Relaxed point defects in SnHf2GeO8 (I-42m)

Each is one defect in a periodic cell, named by the atoms that it adds and removes. Nearby atoms may have rearranged, and its site needn't be the most stable one. Unless it was free, the lattice is the bulk crystal's, which may come from another functional.

One interstitial O atom (Ge8Hf16O65Sn8, charge -3, atomic moments summing to 0.9 μB), loosely relaxed in r2SCAN:
97
Lattice="-9.9677 0 0 0 -9.9677 0 -4.9838 -4.9838 10.4255" pbc="T T T"
Sn -9.958 -9.976 0.045
Ge -2.498 -7.47 0.02
Sn -9.956 -4.994 0.005
Ge -7.449 -2.52 0.021
Sn -4.974 -0.011 0.003
Ge -7.486 -7.509 0.109
Ge -2.46 -2.48 0.11
O -6.599 -8.951 0.791
O -8.924 -6.618 0.793
O -1.019 -3.369 0.792
O -3.348 -1.039 0.792
O -1.427 -8.539 0.968
O -3.542 -6.423 1.038
O -6.399 -3.568 1.034
O -8.518 -1.449 0.967
O -6.509 -6.537 1.479
O -3.432 -3.455 1.48
O -8.999 -9.02 1.72
O -4.098 -8.867 1.724
O -1.099 -5.868 1.724
O -8.843 -4.117 1.724
O -5.85 -1.125 1.723
O -0.947 -0.968 1.72
O -4.976 -4.991 2.418
Hf -7.396 -10.009 2.559
Hf -2.55 -9.949 2.561
Hf -9.987 -7.417 2.561
Hf -7.269 -5.006 2.647
Hf -9.926 -2.572 2.561
Hf -4.981 -7.294 2.652
Hf -2.673 -4.984 2.651
Hf -4.963 -2.699 2.65
O -8.461 -11.473 3.52
O -3.502 -11.489 3.498
O -11.466 -8.469 3.517
O -6.454 -8.461 3.498
O -8.444 -6.466 3.497
O -11.475 -3.513 3.498
O -3.45 -6.515 3.737
O -6.506 -3.464 3.731
O -11.058 -11.06 4.25
O -6.106 -11.016 4.284
O -8.875 -8.877 4.25
O -3.856 -8.928 4.283
O -11.004 -6.113 4.283
O -6.084 -6.099 4.345
O -8.922 -3.859 4.284
O -3.87 -3.882 4.346
Sn -12.427 -12.438 5.178
Sn -7.513 -12.423 5.24
Ge -9.961 -9.974 5.153
Ge -4.979 -9.974 5.19
Sn -12.407 -7.526 5.24
Sn -7.497 -7.507 5.178
Ge -9.961 -4.988 5.191
Ge -4.977 -4.991 5.261
O -3.9 -11.062 6.129
O -8.894 -11.041 6.129
O -11.028 -8.907 6.131
O -6.058 -8.885 6.13
O -8.87 -6.066 6.13
O -11.05 -3.91 6.13
O -3.918 -6.049 6.238
O -6.036 -3.932 6.235
O -11.459 -11.471 6.832
O -8.464 -8.476 6.833
O -6.487 -11.488 6.896
O -3.467 -8.46 6.895
O -11.474 -6.5 6.895
O -6.502 -6.516 6.895
O -8.447 -3.48 6.896
O -3.452 -3.465 6.895
Hf -9.988 -12.472 7.814
Hf -4.966 -12.485 7.84
Hf -12.457 -9.998 7.814
Hf -7.463 -9.948 7.814
Hf -9.938 -7.478 7.814
Hf -4.989 -7.463 7.84
Hf -12.472 -4.977 7.839
Hf -7.451 -5.001 7.838
O -10.911 -14.023 8.694
O -8.956 -10.979 8.692
O -14.004 -10.929 8.695
O -10.961 -8.974 8.694
O -5.912 -9.024 8.694
O -9.006 -5.932 8.694
O -5.991 -13.945 8.805
O -13.928 -6.006 8.807
O -11.469 -11.493 9.382
O -8.443 -8.466 9.383
O -6.372 -6.391 9.45
O -13.546 -13.563 9.45
O -8.586 -13.501 9.5
O -6.433 -11.35 9.5
O -13.482 -8.604 9.499
O -11.332 -6.455 9.498
Sn -9.956 -9.981 10.396

One interstitial Hf atom (Ge8Hf17O64Sn8, charge +4), loosely relaxed in r2SCAN:
97
Lattice="-9.9677 0 0 0 -9.9677 0 -4.9838 -4.9838 10.4255" pbc="T T T"
Sn -5.036 -9.966 0.027
Sn -9.914 -9.94 0.015
Ge -7.445 -2.394 0.032
Ge -7.516 -7.549 0.052
Hf -2.494 -4.96 0.054
O -1.48 -3.351 0.834
O -3.531 -6.566 0.853
O -6.381 -8.572 0.97
O -1.332 -8.555 1.009
O -8.539 -6.377 0.975
O -6.414 -3.554 0.965
O -8.552 -1.355 0.964
O -3.64 -1.373 1.013
O -3.969 -8.982 1.648
O -8.923 -8.892 1.65
O -1.108 -5.739 1.599
O -3.882 -4.19 1.604
O -5.988 -5.985 1.699
O -8.969 -3.945 1.693
O -6.011 -1.03 1.664
O -0.991 -0.931 1.661
Hf -7.479 -9.957 2.636
Hf -4.986 -7.525 2.61
Hf -10.004 -7.448 2.592
Hf -4.95 -2.502 2.585
Hf -9.981 -2.414 2.604
Hf -2.492 -9.959 2.671
Hf -7.482 -4.969 2.704
Hf -2.499 -4.97 3.016
O -3.463 -11.523 3.55
O -11.505 -8.382 3.546
O -8.472 -11.463 3.559
O -6.496 -8.442 3.564
O -8.527 -6.463 3.561
O -3.543 -6.53 3.638
O -6.439 -3.468 3.552
O -11.425 -3.406 3.633
O -6.047 -11.053 4.231
O -3.905 -8.929 4.25
O -8.929 -8.847 4.222
O -11.067 -10.976 4.254
O -11.067 -5.994 4.289
O -6.134 -6.021 4.277
O -8.834 -3.914 4.275
O -3.901 -3.942 4.286
Ge -4.987 -9.987 5.201
Ge -9.977 -9.919 5.198
Sn -7.508 -7.431 5.183
Ge -5.012 -5.008 5.24
Ge -9.949 -4.933 5.241
Sn -7.457 -2.504 5.177
Sn -12.436 -12.397 5.252
Sn -2.527 -7.511 5.253
O -8.862 -10.979 6.144
O -3.87 -11.018 6.164
O -11.088 -8.888 6.164
O -6.098 -8.928 6.153
O -3.937 -6.072 6.198
O -8.897 -5.997 6.217
O -11.028 -3.87 6.197
O -6.07 -3.94 6.205
O -6.444 -11.503 6.807
O -8.516 -8.412 6.804
O -11.423 -11.454 6.879
O -3.537 -8.458 6.877
O -11.489 -6.492 6.869
O -6.511 -6.532 6.882
O -3.473 -3.451 6.866
O -8.449 -3.408 6.881
Hf -7.484 -9.962 7.498
Hf -12.469 -9.958 7.725
Hf -9.962 -12.465 7.845
Hf -4.968 -12.47 7.814
Hf -9.996 -7.445 7.811
Hf -4.997 -7.444 7.848
Hf -12.459 -4.968 7.784
Hf -7.471 -4.962 7.756
O -13.972 -10.917 8.735
O -10.969 -8.993 8.727
O -10.959 -13.977 8.758
O -6.072 -13.863 8.83
O -8.913 -10.825 8.827
O -6.064 -9.099 8.831
O -13.939 -5.945 8.759
O -8.835 -6.085 8.855
O -8.631 -13.631 9.415
O -6.294 -6.3 9.415
O -13.579 -13.517 9.461
O -11.452 -11.445 9.469
O -6.445 -11.449 9.52
O -13.485 -8.465 9.465
O -8.549 -8.481 9.512
O -11.322 -6.396 9.464
Ge -7.437 -12.744 10.346
Ge -7.562 -7.148 10.287
Sn -10.336 -10.014 10.411
Sn -14.591 -9.893 10.417

One interstitial Hf atom (Ge8Hf17O64Sn8, charge +3, atomic moments summing to 0.9 μB), loosely relaxed in r2SCAN:
97
Lattice="-9.9677 0 0 0 -9.9677 0 -4.9838 -4.9838 10.4255" pbc="T T T"
Sn -5.045 -9.954 0.018
Sn -9.927 -9.938 0.008
Ge -7.456 -7.535 -0.001
Hf -2.226 -4.947 0.044
Ge -7.42 -2.402 0.044
O -3.525 -6.461 0.807
O -6.358 -3.549 0.95
O -1.462 -3.274 0.927
O -6.384 -8.571 0.972
O -1.364 -8.556 0.99
O -8.462 -6.409 0.999
O -8.559 -1.373 0.951
O -3.648 -1.318 1.018
O -3.95 -8.914 1.615
O -8.971 -8.923 1.662
O -5.938 -5.959 1.709
O -1.167 -5.839 1.738
O -3.854 -4.129 1.653
O -8.914 -3.939 1.717
O -6.019 -1.02 1.655
O -0.99 -0.909 1.671
Hf -7.509 -9.963 2.621
Hf -10.032 -7.455 2.601
Hf -5.016 -7.524 2.622
Hf -4.962 -2.502 2.587
Hf -10.004 -2.435 2.592
Hf -2.509 -9.954 2.658
Hf -7.461 -4.997 2.707
Hf -2.536 -4.973 3.016
O -8.482 -11.476 3.542
O -3.456 -11.531 3.533
O -6.537 -8.434 3.54
O -11.521 -8.399 3.557
O -8.554 -6.462 3.577
O -6.445 -3.477 3.55
O -3.575 -6.532 3.65
O -11.414 -3.439 3.668
O -6.052 -11.059 4.207
O -11.081 -10.99 4.245
O -8.939 -8.86 4.226
O -3.934 -8.937 4.226
O -11.106 -6.017 4.348
O -6.148 -6.028 4.286
O -8.837 -3.928 4.291
O -3.918 -3.929 4.318
Ge -5.003 -9.997 5.196
Ge -10.001 -9.928 5.187
Sn -7.533 -7.438 5.186
Ge -5.029 -5.006 5.25
Ge -9.971 -4.935 5.244
Sn -7.471 -2.51 5.167
Sn -12.448 -12.403 5.259
Sn -2.547 -7.507 5.254
O -8.885 -10.998 6.113
O -3.868 -11.015 6.142
O -6.126 -8.914 6.099
O -11.116 -8.897 6.152
O -3.952 -6.066 6.205
O -8.921 -6 6.227
O -11.029 -3.871 6.221
O -6.089 -3.929 6.196
O -6.434 -11.481 6.765
O -8.546 -8.411 6.8
O -11.429 -11.45 6.876
O -3.566 -8.468 6.858
O -11.523 -6.505 6.901
O -6.526 -6.519 6.87
O -3.483 -3.45 6.88
O -8.441 -3.405 6.891
Hf -7.516 -9.966 7.478
Hf -12.435 -9.929 7.724
Hf -9.96 -12.451 7.835
Hf -4.995 -12.465 7.816
Hf -5.032 -7.451 7.834
Hf -10.002 -7.423 7.814
Hf -12.483 -4.965 7.806
Hf -7.481 -4.968 7.772
O -13.908 -10.952 8.704
O -10.915 -8.992 8.724
O -6.135 -9.037 8.717
O -10.985 -13.945 8.775
O -6.019 -13.932 8.786
O -8.891 -10.843 8.762
O -13.962 -5.963 8.763
O -8.869 -6.076 8.854
O -8.634 -13.635 9.409
O -13.416 -8.479 9.434
O -6.334 -6.309 9.426
O -13.561 -13.523 9.472
O -6.45 -11.546 9.455
O -11.376 -11.408 9.482
O -11.334 -6.374 9.466
O -8.517 -8.513 9.589
Ge -7.499 -12.717 10.379
Sn -10.172 -9.989 10.423
Sn -14.457 -9.926 10.416
Ge -7.557 -7.16 10.355

One interstitial Ge atom (Ge9Hf16O64Sn8, charge +4), loosely relaxed in r2SCAN:
97
Lattice="-9.9677 0 0 0 -9.9677 0 -4.9838 -4.9838 10.4255" pbc="T T T"
O -1.405 -8.57 0.934
O -6.297 -8.441 0.934
O -3.597 -6.425 0.857
O -8.441 -6.311 0.939
O -1.539 -3.68 0.927
O -6.404 -3.588 0.859
O -3.675 -1.549 0.924
O -8.565 -1.416 0.934
O -0.874 -6.044 1.546
O -6.035 -0.873 1.546
O -3.929 -9.121 1.551
O -8.959 -8.97 1.607
O -9.112 -3.942 1.554
O -1.004 -1.012 1.599
O -5.904 -5.909 1.919
O -4.056 -4.066 1.915
Hf -4.931 -7.728 2.498
Hf -2.231 -5.013 2.516
Hf -7.722 -4.944 2.506
Hf -5.009 -2.239 2.508
Hf -2.419 -9.984 2.594
Hf -7.519 -9.938 2.593
Hf -9.932 -7.528 2.587
Hf -9.975 -2.427 2.59
Ge -4.977 -4.985 3.249
O -3.609 -6.349 3.375
O -6.342 -3.615 3.376
O -8.4 -11.518 3.523
O -3.442 -11.501 3.517
O -11.508 -8.407 3.523
O -6.499 -8.426 3.518
O -8.422 -6.511 3.521
O -11.49 -3.447 3.52
O -6.018 -11.05 4.171
O -11.023 -11.028 4.2
O -8.885 -8.896 4.204
O -3.923 -8.88 4.173
O -11.044 -6.022 4.173
O -8.869 -3.934 4.175
O -5.916 -5.919 4.517
O -4.031 -4.044 4.513
Sn -7.512 -12.415 5.225
Ge -9.955 -9.964 5.166
Ge -4.972 -9.966 5.207
Sn -12.406 -7.522 5.226
Sn -7.43 -7.442 5.179
Ge -9.956 -4.981 5.211
Sn -2.518 -2.524 5.174
Ge -4.975 -4.985 5.879
O -3.941 -11.147 6.109
O -8.904 -11.025 6.134
O -11.011 -8.911 6.135
O -6.006 -8.789 6.106
O -8.78 -6.02 6.107
O -11.138 -3.948 6.11
O -3.737 -6.227 6.231
O -6.216 -3.746 6.231
O -11.546 -11.555 6.846
O -6.486 -11.356 6.8
O -3.468 -8.587 6.804
O -8.375 -8.388 6.848
O -11.345 -6.493 6.8
O -8.578 -3.482 6.8
O -6.234 -6.245 6.899
O -3.726 -3.734 6.904
Hf -9.992 -12.448 7.795
Hf -5.063 -12.412 7.82
Hf -12.438 -10.004 7.8
Hf -7.502 -9.953 7.799
Hf -9.94 -7.513 7.795
Hf -4.904 -7.541 7.817
Hf -12.402 -5.071 7.82
Hf -7.53 -4.914 7.818
O -10.953 -13.961 8.738
O -13.957 -10.96 8.739
O -8.995 -10.955 8.697
O -10.949 -8.997 8.699
O -5.985 -8.988 8.734
O -8.982 -5.993 8.732
O -5.977 -13.963 8.756
O -13.955 -5.987 8.756
O -8.535 -13.554 9.403
O -6.405 -11.403 9.405
O -13.546 -8.545 9.407
O -11.399 -6.404 9.404
O -13.52 -13.527 9.477
O -11.36 -11.355 9.49
O -8.588 -8.596 9.484
O -6.419 -6.424 9.47
Sn -9.972 -9.977 10.338
Sn -4.992 -9.973 10.315
Sn -9.965 -4.996 10.312
Ge -12.451 -12.456 10.402
Ge -7.459 -12.489 10.37
Ge -12.48 -7.464 10.368
Ge -7.489 -7.497 10.391
Sn -4.985 -4.992 10.354

One interstitial Ge atom (Ge9Hf16O64Sn8, charge +2), loosely relaxed in r2SCAN:
97
Lattice="-9.9677 0 0 0 -9.9677 0 -4.9838 -4.9838 10.4255" pbc="T T T"
Ge -7.472 -7.48 0.019
Sn -0.033 -4.951 0.01
Sn -4.946 -0.038 0.008
O -1.551 -3.438 0.665
O -3.433 -1.556 0.66
O -1.447 -8.554 1.032
O -6.407 -8.546 0.991
O -8.536 -6.417 0.996
O -3.529 -6.403 1.033
O -6.398 -3.538 1.031
O -8.548 -1.455 1.033
O -8.995 -9.002 1.679
O -4.005 -9.007 1.689
O -5.952 -5.959 1.682
O -0.973 -5.953 1.691
O -9.001 -4.01 1.691
O -5.945 -0.979 1.69
O -3.863 -3.866 1.809
O -1.12 -1.124 1.808
Ge -2.493 -2.494 1.927
Hf -7.446 -9.912 2.594
Hf -9.904 -7.452 2.593
Hf -5.042 -7.509 2.594
Hf -7.502 -5.049 2.592
Hf -2.44 -9.704 2.688
Hf -2.54 -5.254 2.685
Hf -5.251 -2.545 2.688
Hf -9.7 -2.444 2.687
O -1.567 -3.419 3.263
O -3.421 -1.565 3.257
O -8.343 -11.39 3.65
O -6.445 -8.508 3.596
O -11.393 -8.339 3.647
O -8.512 -6.441 3.601
O -6.616 -3.56 3.648
O -3.563 -6.61 3.651
O -5.935 -11.163 4.266
O -11.036 -11.035 4.313
O -3.793 -9.017 4.266
O -8.871 -8.869 4.256
O -6.084 -6.083 4.258
O -11.165 -5.933 4.268
O -3.919 -3.917 4.315
O -9.02 -3.79 4.269
Ge -4.972 -9.982 5.218
Ge -9.94 -9.941 5.24
Ge -9.982 -4.972 5.219
Ge -5.012 -5.013 5.242
Sn -12.458 -12.461 5.277
Sn -7.478 -12.46 5.303
Sn -12.458 -7.475 5.303
Sn -7.478 -7.477 5.264
O -3.88 -11.072 6.139
O -6.044 -8.908 6.133
O -8.91 -6.043 6.137
O -11.072 -3.881 6.14
O -8.884 -11.026 6.21
O -11.026 -8.886 6.209
O -3.928 -6.07 6.21
O -6.07 -3.928 6.21
O -8.484 -8.482 6.846
O -6.471 -6.47 6.847
O -11.469 -11.468 6.907
O -6.47 -11.467 6.874
O -3.487 -8.482 6.873
O -11.469 -6.471 6.878
O -8.481 -3.486 6.877
O -3.486 -3.484 6.906
Hf -9.998 -12.488 7.817
Hf -4.957 -12.43 7.817
Hf -12.489 -9.994 7.817
Hf -7.555 -10.025 7.797
Hf -10.026 -7.553 7.798
Hf -4.93 -7.398 7.801
Hf -12.43 -4.953 7.817
Hf -7.4 -4.928 7.803
O -6.224 -8.731 8.686
O -8.734 -6.221 8.69
O -10.913 -14.005 8.761
O -5.99 -13.822 8.803
O -8.96 -11.098 8.805
O -14.006 -10.913 8.759
O -11.099 -8.959 8.805
O -13.822 -5.989 8.803
O -8.715 -8.716 9.361
O -6.236 -6.238 9.362
O -8.51 -13.643 9.5
O -13.512 -13.517 9.472
O -11.403 -11.408 9.471
O -6.438 -11.283 9.497
O -13.64 -8.512 9.498
O -11.278 -6.441 9.5
Ge -7.474 -7.477 9.718
Sn -14.905 -14.908 10.395
Ge -7.473 -12.463 10.394
Sn -10.013 -10.017 10.397
Ge -12.457 -7.481 10.394

One interstitial Ge atom (Ge9Hf16O64Sn8, charge +3, atomic moments summing to 0.9 μB), loosely relaxed in r2SCAN:
97
Lattice="-9.9677 0 0 0 -9.9677 0 -4.9838 -4.9838 10.4255" pbc="T T T"
O -1.401 -8.573 0.93
O -6.292 -8.442 0.931
O -3.585 -6.426 0.865
O -8.437 -6.306 0.935
O -1.538 -3.683 0.925
O -6.407 -3.584 0.866
O -3.677 -1.549 0.923
O -8.566 -1.413 0.931
O -3.922 -9.119 1.544
O -0.872 -6.05 1.542
O -9.107 -3.933 1.547
O -6.042 -0.876 1.541
O -8.95 -8.959 1.597
O -1.013 -1.021 1.592
O -5.904 -5.91 1.921
O -4.057 -4.067 1.917
Hf -4.926 -7.741 2.496
Hf -2.219 -5.022 2.512
Hf -7.734 -4.939 2.504
Hf -5.017 -2.228 2.507
Hf -2.418 -9.988 2.594
Hf -7.524 -9.937 2.592
Hf -9.93 -7.532 2.589
Hf -9.978 -2.426 2.592
Ge -4.98 -4.985 3.255
O -3.607 -6.353 3.372
O -6.349 -3.61 3.375
O -8.423 -11.497 3.514
O -3.454 -11.493 3.506
O -11.492 -8.427 3.513
O -6.494 -8.433 3.506
O -8.431 -6.502 3.509
O -11.487 -3.456 3.507
O -11.024 -11.03 4.198
O -6.018 -11.047 4.166
O -8.887 -8.898 4.201
O -3.926 -8.882 4.167
O -11.043 -6.024 4.168
O -8.876 -3.937 4.168
O -5.922 -5.925 4.517
O -4.031 -4.04 4.513
Sn -7.516 -12.414 5.221
Ge -9.955 -9.966 5.167
Ge -4.973 -9.966 5.212
Sn -12.403 -7.523 5.223
Sn -7.436 -7.445 5.181
Ge -9.957 -4.983 5.216
Sn -2.515 -2.521 5.179
Ge -4.977 -4.985 5.881
O -3.943 -11.143 6.117
O -8.906 -11.023 6.141
O -11.01 -8.913 6.139
O -6.006 -8.792 6.114
O -8.783 -6.02 6.115
O -11.135 -3.951 6.117
O -3.74 -6.224 6.239
O -6.215 -3.749 6.242
O -6.476 -11.347 6.806
O -3.477 -8.595 6.807
O -11.338 -6.484 6.806
O -8.588 -3.491 6.806
O -11.529 -11.537 6.853
O -8.392 -8.405 6.854
O -6.235 -6.245 6.909
O -3.725 -3.733 6.911
Hf -9.995 -12.445 7.795
Hf -5.059 -12.413 7.818
Hf -12.434 -10.005 7.799
Hf -7.504 -9.949 7.798
Hf -9.938 -7.514 7.794
Hf -4.905 -7.539 7.814
Hf -12.403 -5.067 7.817
Hf -7.529 -4.916 7.815
O -10.956 -13.957 8.741
O -13.952 -10.964 8.742
O -8.986 -10.961 8.703
O -10.954 -8.99 8.703
O -5.987 -8.983 8.737
O -8.977 -5.996 8.736
O -5.984 -13.956 8.762
O -13.949 -5.992 8.76
O -8.535 -13.554 9.402
O -6.4 -11.403 9.405
O -13.544 -8.544 9.405
O -11.398 -6.404 9.404
O -13.518 -13.527 9.48
O -11.357 -11.358 9.487
O -8.585 -8.594 9.482
O -6.417 -6.422 9.475
Sn -9.971 -9.977 10.336
Sn -4.988 -9.972 10.314
Sn -9.966 -4.996 10.312
Ge -12.447 -12.456 10.4
Ge -7.455 -12.491 10.368
Ge -12.481 -7.463 10.368
Ge -7.488 -7.497 10.39
Sn -4.982 -4.991 10.351

One interstitial Sn atom (Ge8Hf16O64Sn9, charge +4), loosely relaxed in r2SCAN:
97
Lattice="-9.9677 0 0 0 -9.9677 0 -4.9838 -4.9838 10.4255" pbc="T T T"
Sn -9.923 -9.917 0.04
Sn -5.04 -0.025 0.04
Ge -7.623 -7.537 0.095
Ge -7.326 -2.395 0.107
Sn -2.487 -4.972 0.509
O -3.661 -6.638 0.72
O -1.324 -3.302 0.725
O -6.446 -8.603 0.938
O -8.684 -6.322 0.936
O -6.268 -3.621 0.936
O -8.52 -1.339 0.938
O -1.375 -8.492 0.964
O -3.625 -1.459 0.963
O -8.933 -8.852 1.642
O -6.033 -6.033 1.638
O -8.92 -3.91 1.639
O -6.042 -1.101 1.633
O -4.036 -9.046 1.663
O -0.962 -0.901 1.664
O -1.227 -5.756 1.874
O -3.763 -4.194 1.868
Hf -7.483 -9.955 2.6
Hf -2.496 -9.954 2.642
Hf -4.994 -7.533 2.577
Hf -10.034 -7.407 2.6
Hf -4.924 -2.538 2.598
Hf -9.967 -2.411 2.576
Hf -7.478 -4.973 2.675
Hf -2.498 -4.971 3.351
O -8.475 -11.451 3.531
O -3.441 -11.527 3.531
O -6.487 -8.459 3.531
O -11.519 -8.383 3.533
O -8.516 -6.464 3.552
O -6.446 -3.477 3.55
O -3.579 -6.592 3.673
O -11.384 -3.351 3.674
O -6.039 -11.077 4.22
O -11.066 -10.925 4.244
O -3.895 -8.982 4.244
O -8.921 -8.831 4.222
O -6.146 -6.026 4.253
O -8.817 -3.914 4.253
O -11.015 -6.039 4.397
O -3.95 -3.903 4.394
Sn -7.456 -12.427 5.189
Sn -12.429 -12.324 5.246
Ge -5.022 -9.981 5.203
Ge -9.936 -9.93 5.203
Sn -2.531 -7.584 5.246
Sn -7.501 -7.484 5.19
Ge -5.077 -5.025 5.274
Ge -9.884 -4.917 5.273
O -8.811 -10.984 6.112
O -6.142 -8.923 6.114
O -3.902 -11.026 6.158
O -11.053 -8.881 6.158
O -8.892 -6.026 6.247
O -3.922 -6.045 6.186
O -11.035 -3.896 6.188
O -6.07 -3.917 6.247
O -11.421 -11.432 6.839
O -3.532 -8.476 6.84
O -6.477 -6.481 6.83
O -8.48 -3.463 6.83
O -6.462 -11.469 6.868
O -8.493 -8.439 6.869
O -11.536 -6.524 6.873
O -3.423 -3.416 6.874
Hf -12.457 -9.952 7.729
Hf -7.479 -9.956 7.706
Hf -10.006 -12.54 7.785
Hf -4.922 -12.43 7.764
Hf -10.034 -7.475 7.759
Hf -4.95 -7.37 7.785
Hf -12.464 -4.971 7.766
Hf -7.477 -4.972 7.76
O -9.06 -10.987 8.684
O -14.004 -10.865 8.695
O -10.911 -9.04 8.694
O -5.893 -8.925 8.688
O -10.979 -14.024 8.76
O -6.216 -13.632 8.833
O -8.74 -6.282 8.834
O -13.953 -5.876 8.757
O -8.647 -13.748 9.397
O -11.583 -11.482 9.435
O -13.333 -8.415 9.438
O -6.314 -6.164 9.399
O -13.679 -13.471 9.458
O -11.251 -6.429 9.453
O -6.556 -11.172 9.58
O -8.4 -8.744 9.584
Ge -7.395 -12.732 10.153
Ge -7.565 -7.18 10.156
Sn -10.298 -10.182 10.292
Sn -14.613 -9.72 10.289

One interstitial Sn atom (Ge8Hf16O64Sn9, charge +2), loosely relaxed in r2SCAN:
97
Lattice="-9.9677 0 0 0 -9.9677 0 -4.9838 -4.9838 10.4255" pbc="T T T"
Ge -7.373 -2.386 0.025
Ge -2.641 -7.728 0.084
O -3.347 -6.169 0.754
O -1.312 -8.531 0.937
O -6.366 -3.573 0.916
O -8.552 -1.4 0.924
O -6.304 -8.589 0.983
O -3.63 -1.24 1.003
O -8.303 -6.477 1.053
O -1.634 -3.272 1.134
O -3.802 -8.697 1.527
O -6.032 -1.018 1.609
O -8.958 -8.952 1.658
O -5.847 -5.973 1.713
O -0.951 -0.906 1.701
O -4.05 -4.006 1.767
O -8.839 -3.941 1.77
O -1.112 -5.935 1.9
Hf -7.534 -10 2.606
Hf -2.494 -9.975 2.631
Hf -10.024 -7.499 2.639
Hf -10.029 -2.502 2.609
Hf -5.017 -2.477 2.622
Hf -5.06 -7.545 2.682
Hf -7.406 -5.049 2.716
Hf -2.601 -4.935 2.868
O -8.509 -11.494 3.53
O -3.462 -11.527 3.513
O -6.615 -8.441 3.512
O -11.542 -8.438 3.564
O -8.554 -6.459 3.628
O -3.574 -6.514 3.6
O -6.468 -3.503 3.583
O -11.423 -3.499 3.718
O -6.082 -11.058 4.169
O -11.113 -11.013 4.236
O -8.978 -8.87 4.227
O -4.008 -8.948 4.155
O -6.126 -6.067 4.281
O -8.881 -3.923 4.316
O -3.914 -3.93 4.344
O -11.151 -6.05 4.389
Ge -10.031 -9.954 5.173
Ge -5.044 -10.006 5.184
Sn -7.555 -7.469 5.204
Sn -2.571 -7.477 5.212
Ge -5.045 -4.993 5.246
Ge -10.03 -4.941 5.236
Sn -7.508 -2.521 5.169
Sn -2.526 -12.43 5.252
O -6.168 -8.898 6.029
O -8.899 -11.02 6.073
O -3.892 -11.022 6.102
O -11.113 -8.882 6.138
O -3.996 -6.079 6.193
O -6.131 -3.935 6.181
O -8.99 -6 6.259
O -11.067 -3.891 6.254
O -6.44 -11.452 6.704
O -11.45 -11.446 6.835
O -3.572 -8.49 6.787
O -8.561 -8.434 6.814
O -11.598 -6.507 6.906
O -6.56 -6.512 6.856
O -3.531 -3.457 6.889
O -8.448 -3.423 6.907
Hf -7.588 -10.012 7.545
Hf -12.393 -9.902 7.701
Hf -10.045 -7.403 7.738
Hf -10 -12.471 7.801
Hf -5.053 -12.455 7.816
Hf -5.043 -7.455 7.779
Hf -12.524 -4.951 7.815
Hf -7.485 -4.977 7.789
O -6.098 -9.023 8.517
O -13.823 -11.016 8.646
O -5.936 -14.057 8.717
O -9.032 -10.936 8.651
O -10.835 -8.973 8.705
O -11.03 -13.922 8.814
O -13.945 -6.005 8.762
O -8.801 -6.237 8.89
O -6.617 -11.697 9.295
O -8.623 -13.701 9.418
O -13.296 -8.482 9.363
O -11.299 -6.357 9.436
O -13.54 -13.553 9.497
O -11.348 -11.372 9.501
O -6.299 -6.431 9.486
O -8.334 -8.77 9.665
Ge -12.348 -12.571 10.385
Sn -14.139 -9.975 10.423
Sn -10.01 -9.963 10.423
Sn -6.688 -9.972 10.416
Ge -7.617 -7.23 10.355
Sn -14.918 -4.985 10.424
Sn -10.015 -4.985 10.419

One interstitial Sn atom (Ge8Hf16O64Sn9, charge +3, atomic moments summing to 0.9 μB), loosely relaxed in r2SCAN:
97
Lattice="-9.9677 0 0 0 -9.9677 0 -4.9838 -4.9838 10.4255" pbc="T T T"
Ge -7.379 -2.382 0.03
Ge -2.645 -7.753 0.112
O -3.393 -6.202 0.778
O -6.393 -3.586 0.926
O -8.562 -1.405 0.932
O -6.31 -8.582 0.989
O -1.31 -8.541 0.962
O -8.346 -6.481 1.032
O -1.577 -3.276 1.034
O -3.627 -1.244 1.005
O -3.805 -8.708 1.532
O -6.038 -1.031 1.609
O -8.952 -8.954 1.66
O -5.87 -5.971 1.715
O -8.889 -3.972 1.741
O -4.023 -4.009 1.75
O -0.963 -0.918 1.69
O -1.065 -5.868 1.798
Hf -7.529 -9.998 2.619
Hf -2.483 -9.974 2.643
Hf -10.01 -7.494 2.622
Hf -10.019 -2.484 2.602
Hf -5.005 -2.479 2.628
Hf -5.063 -7.536 2.687
Hf -7.413 -5.036 2.717
Hf -2.595 -4.94 2.891
O -8.503 -11.496 3.533
O -3.47 -11.514 3.527
O -6.591 -8.454 3.54
O -11.532 -8.421 3.555
O -8.541 -6.467 3.606
O -3.565 -6.516 3.6
O -6.464 -3.498 3.58
O -11.441 -3.469 3.673
O -6.08 -11.058 4.194
O -11.106 -11.005 4.236
O -8.969 -8.867 4.225
O -3.994 -8.936 4.177
O -6.122 -6.068 4.278
O -11.136 -6.033 4.336
O -8.877 -3.926 4.292
O -3.909 -3.933 4.338
Sn -2.517 -12.425 5.248
Ge -5.029 -10.001 5.196
Ge -10.022 -9.948 5.174
Sn -7.548 -7.466 5.206
Sn -2.562 -7.483 5.212
Ge -5.038 -5 5.245
Ge -10.014 -4.948 5.224
Sn -7.503 -2.523 5.172
O -8.892 -11.016 6.08
O -3.889 -11.021 6.127
O -11.107 -8.882 6.141
O -6.151 -8.915 6.083
O -3.985 -6.082 6.194
O -8.976 -6.011 6.242
O -11.063 -3.891 6.227
O -6.123 -3.944 6.183
O -6.456 -11.481 6.746
O -11.445 -11.451 6.839
O -3.557 -8.481 6.812
O -8.551 -8.432 6.815
O -11.574 -6.494 6.879
O -6.549 -6.529 6.864
O -3.522 -3.455 6.884
O -8.454 -3.436 6.894
Hf -7.583 -10.01 7.521
Hf -12.399 -9.916 7.701
Hf -10.047 -7.414 7.732
Hf -9.988 -12.47 7.793
Hf -5.04 -12.471 7.821
Hf -5.029 -7.46 7.799
Hf -12.516 -4.953 7.801
Hf -7.472 -4.979 7.778
O -6.053 -9.087 8.617
O -5.949 -14.04 8.728
O -13.874 -10.982 8.677
O -9.005 -10.938 8.668
O -10.856 -8.977 8.704
O -11.03 -13.913 8.814
O -13.937 -6 8.759
O -8.795 -6.237 8.889
O -8.617 -13.701 9.417
O -6.561 -11.684 9.389
O -13.337 -8.476 9.386
O -11.299 -6.367 9.43
O -13.549 -13.547 9.486
O -11.376 -11.361 9.492
O -6.294 -6.416 9.459
O -8.379 -8.743 9.64
Ge -7.626 -7.201 10.317
Ge -12.357 -12.575 10.382
Sn -14.168 -9.972 10.424
Sn -10.059 -9.965 10.423
Sn -6.84 -9.969 10.418
Sn -14.915 -4.985 10.423
Sn -10.022 -4.984 10.422
